Relaxed structures: I4/mmm Hf3Te2(001) on P-3m1 HfS2(0001)

5 cells of Hf3Te2(001) on 6 of HfS2(0001), with [010] along [11-20]; the film is strained by +2.5% and −1.4% in the plane and −0.1% along its normal. The learned potential PET-MAD placed the film on the substrate, for up to three pairs of terminations. DFT then relaxed up to 6 Å on each side of the interface, with the rest of the substrate held and the rest of the film rigid, and the same atoms of each slab alone.

The interface (54 Hf, 48 S and 20 Te atoms), relaxed in r2SCAN+rVV10:
122
Lattice="3.6298 0 0 0 18.8611 0 0 0 53.76" pbc="T T F"
S 1.813 1.04 7.452
S 3.628 4.183 7.452
S 1.813 7.327 7.452
S 3.628 10.47 7.452
S 1.813 13.614 7.452
S 3.628 16.757 7.452
Hf 1.81 3.13 8.887
Hf 3.624 6.273 8.887
Hf 1.81 9.417 8.887
Hf 3.624 12.56 8.887
Hf 1.81 15.704 8.887
Hf 3.624 18.847 8.887
S 3.626 2.088 10.322
S 1.812 5.232 10.322
S 3.626 8.375 10.322
S 1.812 11.519 10.322
S 3.626 14.662 10.322
S 1.812 17.806 10.322
S 1.815 1.048 13.333
S 0 4.191 13.333
S 1.815 7.335 13.333
S 0 10.478 13.333
S 1.815 13.622 13.333
S 0 16.765 13.333
Hf 0 0 14.769
Hf 1.815 3.143 14.769
Hf 0 6.287 14.769
Hf 1.815 9.431 14.769
Hf 0 12.574 14.769
Hf 1.815 15.718 14.769
S 0 2.096 16.205
S 1.815 5.239 16.205
S 0 8.383 16.205
S 1.815 11.526 16.205
S 0 14.67 16.205
S 1.815 17.813 16.205
S 1.815 1.048 19.218
S 0 4.191 19.218
S 1.815 7.335 19.218
S 0 10.478 19.218
S 1.815 13.622 19.218
S 0 16.765 19.218
Hf 0 0 20.654
Hf 1.815 3.143 20.654
Hf 0 6.287 20.654
Hf 1.815 9.431 20.654
Hf 0 12.574 20.654
Hf 1.815 15.718 20.654
S 0 2.096 22.09
S 1.815 5.239 22.09
S 0 8.383 22.09
S 1.815 11.526 22.09
S 0 14.67 22.09
S 1.815 17.813 22.09
S 0.004 10.45 25.047
S 1.82 13.629 24.985
S 0.004 16.794 25.009
S 1.819 1.088 25.079
S 0.004 4.197 25.136
S 1.82 7.322 25.113
Hf 0.005 12.585 26.416
Hf 1.819 15.72 26.421
Hf 0.004 0.003 26.48
Hf 1.819 9.441 26.507
Hf 1.819 3.146 26.566
Hf 0.005 6.297 26.562
S 1.82 11.577 27.881
S 0.004 14.677 27.873
S 1.82 17.788 27.896
S 0.004 2.064 28.002
S 1.82 5.252 28.011
S 0.004 8.423 27.989
Te 1.778 7.205 31.247
Te 1.778 14.754 31.237
Te 1.778 3.44 31.255
Te 1.777 10.975 31.274
Te 1.777 18.535 31.269
Hf 3.592 1.558 32.561
Hf 3.593 5.325 32.555
Hf 3.592 9.088 32.56
Hf 3.593 12.872 32.559
Hf 3.593 16.637 32.552
Hf 1.778 3.442 34.27
Hf 1.778 7.207 34.267
Hf 1.777 10.979 34.274
Hf 1.778 14.755 34.264
Hf 1.777 18.526 34.273
Hf 3.592 1.551 35.983
Hf 3.592 5.323 35.983
Hf 3.592 9.096 35.983
Hf 3.592 12.868 35.983
Hf 3.592 16.64 35.983
Te 1.778 3.437 37.293
Te 1.778 7.21 37.293
Te 1.778 10.982 37.293
Te 1.778 14.754 37.293
Te 1.778 18.526 37.293
Te 3.593 1.551 40.386
Te 3.593 5.323 40.386
Te 3.593 9.096 40.386
Te 3.593 12.868 40.386
Te 3.593 16.64 40.386
Hf 1.778 3.437 41.696
Hf 1.778 7.21 41.696
Hf 1.778 10.982 41.696
Hf 1.778 14.754 41.696
Hf 1.778 18.526 41.696
Hf 3.594 1.55 43.387
Hf 3.594 5.322 43.387
Hf 3.594 9.094 43.387
Hf 3.594 12.867 43.387
Hf 3.594 16.639 43.387
Hf 1.779 3.435 45.065
Hf 1.779 7.207 45.065
Hf 1.779 10.979 45.065
Hf 1.779 14.752 45.065
Hf 1.779 18.524 45.065
Te 3.598 1.549 46.38
Te 3.598 5.321 46.38
Te 3.598 9.093 46.38
Te 3.598 12.865 46.38
Te 3.598 16.637 46.38

The strained slab of I4/mmm Hf3Te2(001) alone (30 Hf and 20 Te atoms), relaxed in r2SCAN+rVV10:
50
Lattice="3.6298 0 0 0 18.8611 0 0 0 28.8" pbc="T T F"
Te 1.778 3.438 6.813
Te 1.778 7.21 6.813
Te 1.778 10.982 6.813
Te 1.778 14.754 6.813
Te 1.778 18.526 6.813
Hf 3.593 1.551 8.126
Hf 3.593 5.324 8.126
Hf 3.593 9.096 8.126
Hf 3.593 12.868 8.126
Hf 3.593 16.64 8.126
Hf 1.777 3.438 9.831
Hf 1.777 7.21 9.831
Hf 1.777 10.982 9.831
Hf 1.777 14.754 9.831
Hf 1.777 18.526 9.831
Hf 3.592 1.552 11.544
Hf 3.592 5.324 11.544
Hf 3.592 9.096 11.544
Hf 3.592 12.868 11.544
Hf 3.592 16.641 11.544
Te 1.778 3.438 12.853
Te 1.778 7.21 12.853
Te 1.778 10.982 12.853
Te 1.778 14.755 12.853
Te 1.778 18.527 12.853
Te 3.593 1.552 15.947
Te 3.593 5.324 15.947
Te 3.593 9.096 15.947
Te 3.593 12.868 15.947
Te 3.593 16.641 15.947
Hf 1.777 3.438 17.257
Hf 1.777 7.21 17.257
Hf 1.777 10.982 17.257
Hf 1.777 14.755 17.257
Hf 1.777 18.527 17.257
Hf 3.593 1.551 18.948
Hf 3.593 5.323 18.948
Hf 3.593 9.095 18.948
Hf 3.593 12.867 18.948
Hf 3.593 16.639 18.948
Hf 1.779 3.436 20.626
Hf 1.779 7.208 20.626
Hf 1.779 10.98 20.626
Hf 1.779 14.752 20.626
Hf 1.779 18.524 20.626
Te 3.598 1.549 21.941
Te 3.598 5.321 21.941
Te 3.598 9.094 21.941
Te 3.598 12.866 21.941
Te 3.598 16.638 21.941
